Relaxed structures from a DFT study of Mg at the coincidence interface of Cu(111) with bcc Ta(110)

They can include metastable forms and reference structures, such as a clean host or a free molecule. Learned potentials proposed many of the starting structures, and made any amorphous part.

A periodic cell (Cu97MgTa40), relaxed in r2SCAN with the first 24 atoms held:
138
Lattice="7.5846 4.379 0 -2.5282 8.7579 0 0.9129 1.7468 23.9855" pbc="T T T"
Ta 0.338 3.872 20.048
Ta 3.619 4.77 20.002
Ta 6.896 5.652 20.015
Ta 4.634 7.392 20.05
Ta -0.975 8.268 20.037
Ta 0.043 10.903 19.997
Ta 3.338 11.817 20.033
Ta 1.357 6.507 20.109
Ta 2.33 9.189 20.098
Ta 5.619 10.016 20.083
Cu 1.108 2.26 22.237
Cu 2.27 4.449 22.222
Cu 5.094 4.63 22.236
Cu 1.385 11.192 22.22
Cu 3.554 6.615 22.31
Cu 6.22 6.824 22.319
Cu 0.084 9.008 22.298
Cu 5.026 13.202 22.303
Cu 4.904 8.844 22.408
Cu 3.815 10.988 22.425
Cu 6.289 11.154 22.401
Cu 7.389 9.021 22.455
Cu 1.112 6.769 22.619
Cu 2.482 8.844 22.604
Cu 2.819 2.082 0.333
Cu 0.26 2.037 0.409
Cu 4.075 4.241 0.4
Cu 6.6 4.231 0.391
Cu -0.96 8.665 0.372
Cu 2.818 10.808 0.413
Cu 1.533 4.202 0.496
Cu 2.816 6.375 0.549
Cu 5.323 6.413 0.504
Cu 1.544 8.643 0.502
Cu 4.088 8.595 0.509
Cu 5.363 10.835 0.452
Cu -1.018 4.235 0.59
Cu 0.259 6.455 0.597
Cu 1.573 1.333 2.458
Cu 2.836 3.502 2.489
Cu 5.363 3.509 2.48
Cu 6.625 5.691 2.506
Cu 1.556 10.09 2.5
Cu 4.076 10.075 2.519
Cu 5.361 12.279 2.486
Cu 0.287 3.491 2.551
Cu -1.003 5.696 2.595
Cu 1.538 5.676 2.579
Cu 4.084 5.676 2.552
Cu 0.274 7.903 2.562
Cu 2.798 7.873 2.558
Cu 5.32 7.866 2.588
Cu 0.316 0.586 4.551
Cu 1.573 2.771 4.559
Cu 4.106 2.768 4.553
Cu 2.82 4.944 4.585
Cu 0.274 4.952 4.627
Cu 5.367 4.96 4.566
Cu -0.982 7.148 4.627
Cu 1.538 7.134 4.625
Cu 4.062 7.135 4.624
Cu 6.609 7.147 4.598
Cu 0.294 9.346 4.575
Cu 2.815 9.324 4.59
Cu 5.329 9.331 4.632
Cu 4.099 11.523 4.563
Cu 0.309 2.043 6.605
Cu 2.833 2.036 6.616
Cu 1.551 4.224 6.637
Cu 4.104 4.216 6.6
Cu 6.638 4.217 6.597
Cu 5.347 6.423 6.647
Cu 2.841 10.755 6.626
Cu 0.289 6.406 6.717
Cu 2.805 6.379 6.676
Cu -0.969 8.6 6.663
Cu 1.543 8.586 6.659
Cu 4.084 8.586 6.702
Cu 6.607 8.604 6.69
Cu 5.346 10.777 6.702
Cu 2.821 3.534 8.637
Cu 6.658 5.665 8.62
Cu 2.854 12.201 8.601
Cu 0.318 3.475 8.704
Cu 4.143 5.647 8.682
Cu -0.981 10.082 8.679
Cu 1.54 10.057 8.676
Cu 5.322 12.233 8.741
Cu 1.526 5.621 8.811
Cu -0.966 5.673 8.805
Cu 0.237 7.857 8.775
Cu 5.423 7.862 8.797
Cu 4.097 10.045 8.815
Mg 2.819 7.814 8.928
Cu 5.45 4.87 10.591
Cu 1.536 11.572 10.581
Cu 0.209 9.411 10.739
Cu 1.669 2.834 10.781
Cu 6.769 7.001 10.764
Cu 5.341 13.652 10.796
Cu 0.297 4.824 10.899
Cu 3.008 5.083 10.862
Cu -1.044 7.199 10.874
Cu 5.412 9.394 10.933
Cu 3.942 11.417 10.909
Cu 1.394 7.014 11.034
Cu 4.35 7.198 11.039
Cu 2.62 9.265 11.07
Ta 0.946 1.728 13.109
Ta 1.927 4.351 13.137
Ta 5.224 5.253 13.094
Ta 1.734 11.332 13.094
Ta -0.327 6.1 13.19
Ta 2.943 6.975 13.205
Ta 6.252 7.878 13.154
Ta 0.707 8.701 13.167
Ta 4.016 9.601 13.218
Ta 5.007 12.241 13.157
Ta 0.32 3.91 15.439
Ta 3.602 4.772 15.408
Ta 6.889 5.668 15.404
Ta -0.951 8.284 15.447
Ta 0.068 10.904 15.397
Ta 3.349 11.797 15.424
Ta 1.328 6.532 15.484
Ta 4.61 7.403 15.465
Ta 2.344 9.165 15.478
Ta 5.624 10.038 15.484
Ta 0.954 1.713 17.72
Ta 1.965 4.344 17.735
Ta 5.242 5.217 17.72
Ta 1.701 11.344 17.723
Ta -0.312 6.081 17.802
Ta 2.967 6.976 17.788
Ta 6.257 7.837 17.764
Ta 0.696 8.714 17.777
Ta 3.98 9.603 17.798
Ta 4.995 12.227 17.752

A periodic cell (Cu97MgTa40), relaxed in r2SCAN with the first 24 atoms held:
138
Lattice="7.5846 4.379 0 -2.5282 8.7579 0 0.9129 1.7468 23.9855" pbc="T T T"
Ta 0.338 3.872 20.048
Ta 3.619 4.77 20.002
Ta 6.896 5.652 20.015
Ta 4.634 7.392 20.05
Ta -0.975 8.268 20.037
Ta 0.043 10.903 19.997
Ta 3.338 11.817 20.033
Ta 1.357 6.507 20.109
Ta 2.33 9.189 20.098
Ta 5.619 10.016 20.083
Cu 1.108 2.26 22.237
Cu 2.27 4.449 22.222
Cu 5.094 4.63 22.236
Cu 1.385 11.192 22.22
Cu 3.554 6.615 22.31
Cu 6.22 6.824 22.319
Cu 0.084 9.008 22.298
Cu 5.026 13.202 22.303
Cu 4.904 8.844 22.408
Cu 3.815 10.988 22.425
Cu 6.289 11.154 22.401
Cu 7.389 9.021 22.455
Cu 1.112 6.769 22.619
Cu 2.482 8.844 22.604
Cu 2.81 2.098 0.333
Cu 0.252 2.053 0.412
Cu 6.591 4.246 0.39
Cu 4.065 4.255 0.398
Cu -0.969 8.681 0.372
Cu 2.808 10.822 0.412
Cu 1.524 4.219 0.499
Cu 5.313 6.428 0.504
Cu 4.079 8.61 0.511
Cu 1.535 8.658 0.499
Cu 5.353 10.85 0.451
Cu -1.027 4.25 0.589
Cu 2.807 6.392 0.553
Cu 0.248 6.471 0.596
Cu 1.558 1.361 2.465
Cu 2.817 3.533 2.491
Cu 5.345 3.536 2.476
Cu 4.068 5.701 2.55
Cu 6.61 5.717 2.506
Cu 1.538 10.117 2.5
Cu 4.057 10.102 2.517
Cu 5.343 12.307 2.485
Cu 0.271 3.52 2.553
Cu -1.024 5.724 2.594
Cu 1.518 5.707 2.581
Cu 0.258 7.934 2.56
Cu 2.78 7.902 2.559
Cu 5.304 7.893 2.587
Cu 4.073 2.814 4.546
Cu 0.295 0.624 4.554
Cu 1.549 2.813 4.563
Cu 0.244 4.995 4.625
Cu 2.79 4.993 4.588
Cu 5.345 4.994 4.563
Cu -1.005 7.193 4.618
Cu 1.511 7.181 4.63
Cu 4.037 7.167 4.613
Cu 6.587 7.186 4.596
Cu 0.276 9.385 4.591
Cu 2.788 9.364 4.594
Cu 5.295 9.366 4.633
Cu 4.073 11.561 4.557
Cu 0.282 2.093 6.606
Cu 2.8 2.091 6.627
Cu 1.515 4.284 6.633
Cu 4.06 4.282 6.596
Cu 6.614 4.255 6.601
Cu 5.323 6.458 6.629
Cu 2.79 10.825 6.611
Cu 0.251 6.46 6.71
Cu 2.765 6.452 6.681
Cu 1.532 8.636 6.696
Cu 4.033 8.608 6.698
Cu -0.988 8.652 6.674
Cu 6.561 8.657 6.69
Cu 5.321 10.832 6.685
Cu 2.779 3.597 8.64
Cu 5.309 3.556 8.594
Cu 6.618 5.724 8.608
Cu 1.497 1.383 8.699
Cu 0.284 3.549 8.689
Cu 4.055 5.78 8.67
Cu 1.46 10.087 8.7
Cu -0.952 5.734 8.816
Cu 1.529 5.715 8.785
Cu 0.249 7.918 8.791
Cu 5.371 7.889 8.765
Cu 5.317 12.313 8.753
Cu 2.741 7.853 8.867
Mg 4.025 10.065 8.903
Cu 4.012 2.875 10.59
Cu 5.357 4.99 10.55
Cu 6.708 7.095 10.732
Cu 1.604 2.876 10.779
Cu 0.134 9.48 10.79
Cu 5.238 13.711 10.827
Cu 0.334 4.901 10.872
Cu 2.954 5.132 10.853
Cu -1.052 7.285 10.89
Cu 4.248 7.324 10.94
Cu 1.419 7.1 10.965
Cu 2.56 9.289 11.044
Cu 5.482 9.476 11.027
Cu 3.859 11.536 11.024
Ta 0.961 1.705 13.117
Ta 1.957 4.321 13.137
Ta 5.265 5.212 13.071
Ta 1.744 11.298 13.103
Ta -0.295 6.071 13.182
Ta 2.959 6.941 13.18
Ta 6.249 7.852 13.155
Ta 0.719 8.672 13.178
Ta 4.003 9.572 13.212
Ta 5.057 12.207 13.197
Ta 0.331 3.892 15.438
Ta 3.621 4.754 15.402
Ta 6.898 5.65 15.401
Ta 0.078 10.889 15.404
Ta 3.362 11.774 15.434
Ta 1.345 6.511 15.477
Ta 4.617 7.383 15.457
Ta -0.932 8.265 15.459
Ta 2.355 9.141 15.481
Ta 5.636 10.014 15.482
Ta 0.958 1.706 17.722
Ta 1.971 4.337 17.734
Ta 5.247 5.208 17.717
Ta 1.705 11.337 17.728
Ta -0.305 6.072 17.803
Ta 2.974 6.966 17.782
Ta 6.261 7.83 17.76
Ta 0.703 8.705 17.78
Ta 3.985 9.595 17.8
Ta 5.002 12.217 17.755

A periodic cell (Cu97MgTa40), relaxed in r2SCAN with the first 24 atoms held:
138
Lattice="7.5846 4.379 0 -2.5282 8.7579 0 0.9129 1.7468 23.9855" pbc="T T T"
Ta 0.338 3.872 20.048
Ta 3.619 4.77 20.002
Ta 6.896 5.652 20.015
Ta 4.634 7.392 20.05
Ta -0.975 8.268 20.037
Ta 0.043 10.903 19.997
Ta 3.338 11.817 20.033
Ta 1.357 6.507 20.109
Ta 2.33 9.189 20.098
Ta 5.619 10.016 20.083
Cu 1.108 2.26 22.237
Cu 2.27 4.449 22.222
Cu 5.094 4.63 22.236
Cu 1.385 11.192 22.22
Cu 3.554 6.615 22.31
Cu 6.22 6.824 22.319
Cu 0.084 9.008 22.298
Cu 5.026 13.202 22.303
Cu 4.904 8.844 22.408
Cu 3.815 10.988 22.425
Cu 6.289 11.154 22.401
Cu 7.389 9.021 22.455
Cu 1.112 6.769 22.619
Cu 2.482 8.844 22.604
Cu 2.826 2.072 0.335
Cu 0.268 2.026 0.408
Cu 4.082 4.231 0.4
Cu 6.606 4.221 0.389
Cu -0.952 8.654 0.371
Cu 2.825 10.798 0.415
Cu 1.539 4.19 0.494
Cu 2.823 6.364 0.547
Cu 5.329 6.402 0.505
Cu 1.553 8.633 0.505
Cu 4.095 8.584 0.51
Cu 5.371 10.823 0.451
Cu -1.01 4.223 0.59
Cu 0.266 6.443 0.599
Cu 1.589 1.31 2.456
Cu 0.301 3.469 2.549
Cu 2.849 3.485 2.49
Cu 5.376 3.491 2.48
Cu 6.638 5.671 2.504
Cu 1.571 10.071 2.504
Cu 4.089 10.055 2.519
Cu 5.372 12.26 2.48
Cu -0.992 5.672 2.597
Cu 1.55 5.655 2.578
Cu 4.096 5.657 2.552
Cu 5.336 7.846 2.589
Cu 0.289 7.882 2.562
Cu 2.813 7.852 2.561
Cu 0.337 0.557 4.545
Cu 1.596 2.734 4.549
Cu 4.123 2.748 4.554
Cu 0.292 4.918 4.623
Cu 2.837 4.924 4.592
Cu 5.384 4.935 4.566
Cu -0.971 7.12 4.612
Cu 1.559 7.102 4.624
Cu 4.089 7.111 4.626
Cu 6.632 7.117 4.601
Cu 0.322 9.308 4.581
Cu 2.835 9.294 4.596
Cu 5.342 9.297 4.644
Cu 4.115 11.497 4.558
Cu 0.338 2.001 6.605
Cu 1.579 4.168 6.627
Cu 4.123 4.201 6.612
Cu 6.664 4.185 6.59
Cu 0.34 10.74 6.606
Cu 2.858 10.728 6.613
Cu 0.288 6.368 6.683
Cu 2.852 6.367 6.686
Cu 5.384 6.386 6.654
Cu 1.587 8.519 6.679
Cu 4.097 8.543 6.729
Cu -0.941 8.559 6.657
Cu 6.633 8.566 6.702
Cu 5.356 10.74 6.695
Cu 2.893 3.427 8.621
Cu 6.688 5.615 8.631
Cu 2.892 12.166 8.588
Cu 0.309 3.404 8.727
Cu 4.193 5.644 8.737
Cu -0.944 10.043 8.669
Cu 1.603 9.954 8.66
Cu 5.361 12.189 8.726
Cu -0.986 5.631 8.8
Cu 0.3 7.839 8.767
Cu 5.404 7.823 8.797
Cu 4.089 9.98 8.802
Mg 1.597 5.597 8.876
Cu 2.878 7.811 8.874
Cu 1.613 11.465 10.547
Cu 5.522 4.777 10.623
Cu 0.247 9.38 10.727
Cu 1.722 2.825 10.781
Cu 6.75 6.939 10.797
Cu -0.992 7.149 10.844
Cu 5.411 13.626 10.777
Cu 5.412 9.334 10.926
Cu 4.02 11.357 10.877
Cu 0.268 4.758 10.98
Cu 3.126 4.971 10.989
Cu 4.29 7.152 10.961
Cu 2.676 9.182 10.982
Cu 1.458 6.998 11.057
Ta 0.921 1.766 13.102
Ta 5.227 5.298 13.104
Ta 1.707 11.391 13.073
Ta 4.991 12.278 13.139
Ta 1.897 4.386 13.177
Ta -0.333 6.146 13.195
Ta 2.957 7.006 13.217
Ta 6.229 7.92 13.164
Ta 0.717 8.744 13.161
Ta 3.986 9.643 13.195
Ta 3.596 4.8 15.422
Ta 6.883 5.694 15.407
Ta -0.958 8.309 15.437
Ta 0.059 10.931 15.389
Ta 3.339 11.825 15.415
Ta 0.304 3.935 15.453
Ta 1.322 6.563 15.49
Ta 4.602 7.435 15.471
Ta 2.337 9.195 15.473
Ta 5.609 10.068 15.477
Ta 0.952 1.723 17.719
Ta 1.961 4.355 17.741
Ta 5.242 5.228 17.724
Ta 1.698 11.358 17.72
Ta 4.992 12.238 17.748
Ta -0.318 6.096 17.803
Ta 2.964 6.988 17.792
Ta 6.253 7.85 17.767
Ta 0.694 8.727 17.771
Ta 3.973 9.618 17.794

A periodic cell (Cu97MgTa40), relaxed in r2SCAN with the first 24 atoms held:
138
Lattice="7.5846 4.379 0 -2.5282 8.7579 0 0.9129 1.7468 23.9855" pbc="T T T"
Ta 0.338 3.872 20.048
Ta 3.619 4.77 20.002
Ta 6.896 5.652 20.015
Ta 4.634 7.392 20.05
Ta -0.975 8.268 20.037
Ta 0.043 10.903 19.997
Ta 3.338 11.817 20.033
Ta 1.357 6.507 20.109
Ta 2.33 9.189 20.098
Ta 5.619 10.016 20.083
Cu 1.108 2.26 22.237
Cu 2.27 4.449 22.222
Cu 5.094 4.63 22.236
Cu 1.385 11.192 22.22
Cu 3.554 6.615 22.31
Cu 6.22 6.824 22.319
Cu 0.084 9.008 22.298
Cu 5.026 13.202 22.303
Cu 4.904 8.844 22.408
Cu 3.815 10.988 22.425
Cu 6.289 11.154 22.401
Cu 7.389 9.021 22.455
Cu 1.112 6.769 22.619
Cu 2.482 8.844 22.604
Cu 2.803 2.104 0.334
Cu 0.246 2.058 0.411
Cu 4.058 4.262 0.399
Cu 6.584 4.251 0.389
Cu -0.976 8.687 0.371
Cu 2.802 10.828 0.411
Cu 1.519 4.225 0.503
Cu 5.305 6.433 0.501
Cu 4.071 8.616 0.511
Cu 1.527 8.664 0.5
Cu 5.346 10.854 0.451
Cu -1.034 4.255 0.589
Cu 2.799 6.399 0.554
Cu 0.24 6.477 0.594
Cu 1.546 1.372 2.463
Cu 2.808 3.544 2.498
Cu 5.332 3.546 2.477
Cu 4.051 5.716 2.549
Cu 6.597 5.727 2.501
Cu 1.527 10.13 2.501
Cu 4.044 10.111 2.519
Cu 5.329 12.316 2.482
Cu 0.261 3.529 2.553
Cu -1.037 5.733 2.591
Cu 1.505 5.72 2.582
Cu 0.241 7.944 2.561
Cu 2.764 7.915 2.561
Cu 5.29 7.899 2.583
Cu 0.276 0.638 4.545
Cu 1.537 2.827 4.568
Cu 4.063 2.829 4.563
Cu 0.226 5.009 4.623
Cu 2.771 5.013 4.591
Cu 5.318 5.016 4.551
Cu -1.032 7.201 4.62
Cu 1.485 7.199 4.631
Cu 4.012 7.193 4.618
Cu 6.573 7.195 4.59
Cu 0.261 9.406 4.583
Cu 2.769 9.383 4.604
Cu 5.276 9.369 4.624
Cu 4.053 11.575 4.558
Cu 0.267 2.102 6.606
Cu 2.794 2.111 6.641
Cu 1.496 4.306 6.633
Cu 4.034 4.308 6.6
Cu 6.567 4.291 6.579
Cu 5.286 6.493 6.617
Cu 2.789 10.836 6.644
Cu 0.21 6.481 6.717
Cu 2.734 6.483 6.682
Cu 4.004 8.647 6.722
Cu -1.003 8.675 6.651
Cu 1.503 8.659 6.696
Cu 6.546 8.66 6.673
Cu 5.279 10.815 6.676
Cu 5.233 3.529 8.603
Cu 6.559 5.8 8.59
Cu 1.497 1.425 8.702
Cu 0.255 3.579 8.677
Cu 2.74 3.629 8.653
Cu 4.031 5.808 8.664
Cu 1.487 10.108 8.725
Cu -0.992 5.726 8.805
Cu 1.505 5.755 8.782
Cu 0.275 7.941 8.806
Cu 5.304 7.979 8.76
Mg 5.25 12.291 8.818
Cu 2.76 7.905 8.861
Cu 3.966 10.057 8.86
Cu 5.333 4.987 10.527
Cu 3.935 2.91 10.634
Cu 6.65 7.143 10.687
Cu 1.527 2.904 10.787
Cu 2.925 5.154 10.843
Cu 0.112 9.521 10.799
Cu 0.295 4.947 10.866
Cu 7.718 5.018 10.91
Cu 4.226 7.335 10.945
Cu 5.412 9.536 10.949
Cu 1.45 7.13 10.96
Cu -0.998 7.328 10.971
Cu 2.572 9.33 10.991
Cu 3.809 11.51 11.001
Ta 0.995 1.688 13.148
Ta 1.969 4.31 13.132
Ta 5.292 5.202 13.059
Ta 6.275 7.849 13.127
Ta 1.767 11.283 13.122
Ta -0.288 6.058 13.201
Ta 2.976 6.922 13.188
Ta 0.742 8.655 13.172
Ta 4.007 9.546 13.197
Ta 5.051 12.182 13.19
Ta 0.339 3.884 15.432
Ta 3.634 4.746 15.399
Ta 6.906 5.637 15.403
Ta 0.09 10.877 15.41
Ta 3.372 11.761 15.439
Ta 1.358 6.502 15.484
Ta 4.635 7.374 15.451
Ta -0.924 8.252 15.459
Ta 2.367 9.128 15.479
Ta 5.638 10.002 15.482
Ta 0.961 1.701 17.722
Ta 1.975 4.333 17.735
Ta 5.253 5.205 17.717
Ta 1.71 11.334 17.729
Ta -0.3 6.068 17.802
Ta 2.98 6.962 17.782
Ta 6.266 7.826 17.757
Ta 0.708 8.701 17.782
Ta 3.99 9.59 17.799
Ta 5.006 12.212 17.758

A periodic cell (Cu97MgTa40), relaxed in r2SCAN with the first 24 atoms held:
138
Lattice="7.5846 4.379 0 -2.5282 8.7579 0 0.9129 1.7468 23.9855" pbc="T T T"
Ta 0.338 3.872 20.048
Ta 3.619 4.77 20.002
Ta 6.896 5.652 20.015
Ta 4.634 7.392 20.05
Ta -0.975 8.268 20.037
Ta 0.043 10.903 19.997
Ta 3.338 11.817 20.033
Ta 1.357 6.507 20.109
Ta 2.33 9.189 20.098
Ta 5.619 10.016 20.083
Cu 1.108 2.26 22.237
Cu 2.27 4.449 22.222
Cu 5.094 4.63 22.236
Cu 1.385 11.192 22.22
Cu 3.554 6.615 22.31
Cu 6.22 6.824 22.319
Cu 0.084 9.008 22.298
Cu 5.026 13.202 22.303
Cu 4.904 8.844 22.408
Cu 3.815 10.988 22.425
Cu 6.289 11.154 22.401
Cu 7.389 9.021 22.455
Cu 1.112 6.769 22.619
Cu 2.482 8.844 22.604
Cu 2.821 2.097 0.333
Cu 0.262 2.049 0.409
Cu 6.601 4.244 0.39
Cu 4.075 4.255 0.402
Cu -0.957 8.679 0.369
Cu 2.82 10.821 0.413
Cu 5.366 10.847 0.448
Cu 1.535 4.217 0.5
Cu 5.321 6.426 0.504
Cu 4.088 8.608 0.512
Cu 1.546 8.656 0.501
Cu -1.018 4.246 0.591
Cu 2.817 6.391 0.554
Cu 0.259 6.466 0.597
Cu 1.579 1.357 2.458
Cu 0.29 3.509 2.549
Cu 2.84 3.53 2.497
Cu 5.365 3.534 2.48
Cu 6.624 5.714 2.5
Cu 1.56 10.116 2.5
Cu 4.081 10.101 2.516
Cu 5.364 12.302 2.479
Cu -1.003 5.716 2.595
Cu 1.539 5.701 2.582
Cu 4.085 5.703 2.559
Cu 0.277 7.928 2.559
Cu 2.8 7.899 2.562
Cu 5.32 7.89 2.593
Cu 0.318 0.623 4.535
Cu 1.584 2.803 4.563
Cu 4.109 2.808 4.56
Cu 0.277 4.972 4.615
Cu 2.821 4.991 4.601
Cu 5.368 4.995 4.566
Cu -0.98 7.18 4.617
Cu 1.541 7.171 4.626
Cu 4.061 7.174 4.638
Cu 6.611 7.176 4.596
Cu 0.305 9.379 4.577
Cu 2.828 9.368 4.587
Cu 5.327 9.362 4.644
Cu 4.106 11.561 4.56
Cu 0.32 2.088 6.599
Cu 2.851 2.067 6.633
Cu 1.562 4.265 6.64
Cu 4.103 4.275 6.608
Cu 6.645 4.264 6.591
Cu 5.349 6.461 6.643
Cu -0.974 8.651 6.638
Cu 2.857 10.816 6.623
Cu 0.284 6.42 6.679
Cu 2.798 6.453 6.717
Cu 1.585 8.639 6.652
Cu 4.078 8.626 6.735
Cu 6.603 8.635 6.684
Cu 5.355 10.821 6.713
Cu 2.838 3.566 8.64
Cu 6.665 5.731 8.604
Cu 2.852 12.279 8.595
Cu 1.543 1.407 8.694
Cu 0.317 3.558 8.691
Cu 4.124 5.736 8.703
Cu 1.608 10.115 8.697
Cu -0.981 5.693 8.805
Cu 1.603 5.676 8.818
Mg 0.313 7.918 8.822
Cu 5.394 7.901 8.791
Cu 4.081 10.053 8.829
Cu 5.293 12.261 8.754
Cu 2.892 7.865 8.885
Cu 4.079 2.897 10.592
Cu 5.468 4.946 10.574
Cu 6.762 7.07 10.741
Cu 1.648 2.924 10.78
Cu 0.206 9.569 10.836
Cu 5.343 13.696 10.784
Cu 0.314 4.911 10.873
Cu 3.031 5.109 10.896
Cu -1.025 7.256 10.943
Cu 3.94 11.457 10.908
Cu 1.484 7.048 11.029
Cu 4.301 7.265 10.986
Cu 2.627 9.269 10.975
Cu 5.436 9.447 10.951
Ta 0.953 1.71 13.105
Ta 1.94 4.333 13.145
Ta 5.222 5.221 13.081
Ta 6.238 7.859 13.147
Ta 1.713 11.286 13.094
Ta -0.323 6.07 13.197
Ta 2.971 6.952 13.219
Ta 0.712 8.653 13.176
Ta 4 9.584 13.196
Ta 5.008 12.222 13.168
Ta 0.318 3.894 15.435
Ta 3.608 4.755 15.412
Ta 6.887 5.651 15.397
Ta 0.065 10.885 15.398
Ta 3.346 11.777 15.424
Ta 1.332 6.516 15.489
Ta 4.614 7.39 15.468
Ta -0.952 8.265 15.452
Ta 2.347 9.147 15.479
Ta 5.617 10.021 15.481
Ta 0.953 1.705 17.718
Ta 1.964 4.337 17.735
Ta 5.244 5.208 17.721
Ta 1.7 11.338 17.723
Ta -0.313 6.074 17.803
Ta 2.968 6.968 17.789
Ta 6.258 7.829 17.761
Ta 0.696 8.707 17.779
Ta 3.979 9.596 17.797
Ta 4.995 12.218 17.753

A periodic cell (Cu97MgTa40), relaxed in r2SCAN with the first 24 atoms held:
138
Lattice="7.5846 4.379 0 -2.5282 8.7579 0 0.9129 1.7468 23.9855" pbc="T T T"
Ta 0.338 3.872 20.048
Ta 3.619 4.77 20.002
Ta 6.896 5.652 20.015
Ta 4.634 7.392 20.05
Ta -0.975 8.268 20.037
Ta 0.043 10.903 19.997
Ta 3.338 11.817 20.033
Ta 1.357 6.507 20.109
Ta 2.33 9.189 20.098
Ta 5.619 10.016 20.083
Cu 1.108 2.26 22.237
Cu 2.27 4.449 22.222
Cu 5.094 4.63 22.236
Cu 1.385 11.192 22.22
Cu 3.554 6.615 22.31
Cu 6.22 6.824 22.319
Cu 0.084 9.008 22.298
Cu 5.026 13.202 22.303
Cu 4.904 8.844 22.408
Cu 3.815 10.988 22.425
Cu 6.289 11.154 22.401
Cu 7.389 9.021 22.455
Cu 1.112 6.769 22.619
Cu 2.482 8.844 22.604
Cu 2.825 2.097 0.335
Cu 0.267 2.05 0.411
Cu 6.606 4.242 0.388
Cu 4.079 4.254 0.399
Cu -0.952 8.679 0.37
Cu 2.823 10.819 0.413
Cu 5.37 10.847 0.448
Cu 1.539 4.217 0.499
Cu 5.328 6.424 0.504
Cu 4.095 8.607 0.508
Cu 1.551 8.656 0.503
Cu -1.012 4.245 0.59
Cu 2.822 6.39 0.552
Cu 0.264 6.467 0.597
Cu 1.587 1.356 2.463
Cu 2.846 3.53 2.497
Cu 5.369 3.533 2.474
Cu 6.636 5.708 2.5
Cu 1.567 10.114 2.504
Cu 4.086 10.097 2.515
Cu 5.372 12.301 2.479
Cu 0.3 3.512 2.55
Cu -0.994 5.716 2.593
Cu 1.548 5.702 2.582
Cu 4.093 5.7 2.555
Cu 0.286 7.928 2.562
Cu 2.812 7.9 2.559
Cu 5.332 7.886 2.588
Cu 0.338 0.613 4.547
Cu 4.107 11.56 4.545
Cu 1.592 2.806 4.564
Cu 4.116 2.807 4.558
Cu 0.289 4.982 4.62
Cu 2.832 4.99 4.599
Cu 5.379 4.991 4.562
Cu -0.967 7.18 4.616
Cu 1.562 7.177 4.62
Cu 4.08 7.172 4.631
Cu 6.629 7.165 4.585
Cu 0.316 9.376 4.592
Cu 2.833 9.361 4.598
Cu 5.337 9.357 4.631
Cu 0.342 2.073 6.601
Cu 2.856 2.075 6.628
Cu 1.569 4.277 6.65
Cu 4.114 4.273 6.608
Cu 6.66 4.263 6.588
Cu 5.368 6.454 6.638
Cu 2.852 10.813 6.62
Cu 0.323 6.455 6.677
Cu 2.833 6.451 6.702
Cu -0.939 8.623 6.677
Cu 1.589 8.627 6.683
Cu 4.096 8.628 6.735
Cu 6.622 8.616 6.66
Cu 5.338 10.827 6.668
Cu 2.857 3.562 8.65
Cu 6.675 5.74 8.606
Cu 2.875 12.275 8.589
Cu 0.37 3.505 8.699
Cu 4.136 5.73 8.706
Cu -0.946 10.109 8.689
Cu 1.585 10.092 8.684
Cu 5.331 12.312 8.747
Mg -0.938 5.734 8.836
Cu 1.643 5.703 8.812
Cu 0.351 7.948 8.784
Cu 5.371 7.881 8.787
Cu 4.044 10.053 8.827
Cu 2.846 7.871 8.867
Cu 5.483 4.945 10.578
Cu 1.601 11.627 10.581
Cu 6.769 7.098 10.736
Cu 1.702 2.869 10.798
Cu 0.255 9.498 10.765
Cu 5.353 13.734 10.793
Cu 0.388 4.863 10.936
Cu 3.044 5.092 10.908
Cu -0.978 7.332 10.941
Cu 3.995 11.465 10.879
Cu 1.473 7.075 10.951
Cu 4.303 7.263 10.978
Cu 2.672 9.276 10.977
Cu 5.454 9.451 11.026
Ta 0.953 1.71 13.114
Ta 5.209 5.222 13.086
Ta 1.7 11.297 13.089
Ta 1.94 4.33 13.168
Ta -0.333 6.07 13.192
Ta 2.947 6.952 13.194
Ta 6.229 7.85 13.159
Ta 0.7 8.662 13.158
Ta 3.98 9.582 13.219
Ta 5.004 12.22 13.159
Ta 0.311 3.895 15.445
Ta 3.602 4.757 15.419
Ta 6.882 5.652 15.396
Ta -0.958 8.264 15.445
Ta 0.062 10.887 15.403
Ta 3.341 11.779 15.421
Ta 1.325 6.516 15.483
Ta 4.602 7.388 15.465
Ta 2.334 9.145 15.476
Ta 5.611 10.02 15.485
Ta 0.95 1.704 17.72
Ta 1.961 4.336 17.739
Ta 5.241 5.208 17.719
Ta 1.698 11.337 17.726
Ta -0.317 6.075 17.802
Ta 2.964 6.968 17.788
Ta 6.254 7.831 17.764
Ta 0.692 8.706 17.775
Ta 3.974 9.596 17.798
Ta 4.992 12.218 17.751
